Relaxed point defects in KTl3Cr2V2Cl10F2 (P1)

Each is one defect in a periodic cell, named by the atoms that it adds and removes. Nearby atoms may have rearranged, and its site needn't be the most stable one. Unless it was free, the lattice is the bulk crystal's, which may come from another functional.

One V vacancy (Cl40Cr8F8K4Tl12V7, net moment 1 μB), relaxed in r2SCAN:
79
Lattice="-0.7539 -5.7822 11.7168 -11.8413 6.8971 0.21 11.4405 -20.6174 -0.3537" pbc="T T T"
Cr -0.227 -6.878 0.007
F 10.332 -19.278 0.472
Cl 4.626 -15.292 0.98
Cl 1.409 -13.434 1.068
Tl 1.768 -10.111 1.078
F -1.231 -5.741 1.24
Cl -0.926 -1.672 1.16
Cl -7.016 -1.571 1.23
Cl 4.638 -11.82 1.327
Tl -4.008 -6.687 1.522
Cl 1.698 -6.637 1.483
Tl -9.975 3.739 1.466
Cl 7.578 -17.154 1.557
Cl -7.042 1.97 1.616
Tl -3.408 0.204 1.751
Cl -1.021 -8.72 1.906
Cl -4.063 -3.428 1.861
V 5.377 -16.901 2.683
V -0.329 -6.563 2.917
V -6.274 -3.154 2.966
Cl 3.183 -16.645 3.827
Cl 3.363 -9.805 3.876
Cl 0.35 -4.401 3.936
Cl 6.348 -15.153 4.111
K 2.763 -13.357 4.068
Cl 9.362 -20.355 4.399
Cl 6.104 -18.516 4.392
Cl -2.355 -6.491 4.355
Cl -5.346 -1.388 4.4
Tl -2.55 -9.989 4.508
K -8.516 0.471 4.498
Cl 0.234 -11.47 4.642
F 0.605 -7.358 4.59
Cl -5.556 -4.742 4.709
Tl -2.501 -3.08 4.735
F 0.456 -14.471 5.016
Cr 5.266 -16.661 5.623
Cr -0.406 -6.219 5.816
Cr -0.573 -13.219 5.939
Cr -6.428 -2.897 5.923
Tl 1.353 -16.417 6.721
Cl 4.329 -14.804 6.786
Tl 7.351 -20.142 6.993
F -1.378 -5.052 7.044
Cl 4.177 -18.161 7.142
F -1.531 -11.986 7.107
Tl 1.391 -9.589 7.13
Cl -7.292 -1.035 7.116
Tl -4.385 -6.45 7.255
Cl -1.421 -14.883 7.489
Cl 1.28 -12.979 7.473
Cl -7.457 -4.384 7.487
Cl -4.578 -9.728 7.632
Cl -1.409 -8.073 7.601
Cl -10.4 0.807 7.612
Cl -4.329 -2.831 7.738
V 5.068 -16.361 8.563
V -0.654 -6.018 8.719
V -0.774 -12.87 8.817
V -6.527 -2.586 8.876
Cl 2.879 -16.118 9.708
Cl 5.808 -21.41 9.95
Cl -0.398 -17.744 9.924
Cl -0.051 -10.797 9.924
Cl -8.714 -2.306 10.028
K 2.649 -19.476 10.134
Cl -2.705 -5.908 10.07
Cl -2.847 -12.843 10.175
Cl -5.851 -7.674 10.181
Cl 5.82 -17.928 10.308
K 2.894 -12.557 10.28
Tl 8.605 -23.137 10.414
Tl -2.866 -9.331 10.371
F 0.109 -6.921 10.418
F 0.024 -13.794 10.486
Cl -5.798 -4.15 10.64
Cr 4.95 -16.081 11.515
Cr -0.843 -5.696 11.598
Cr -6.721 -2.304 11.817
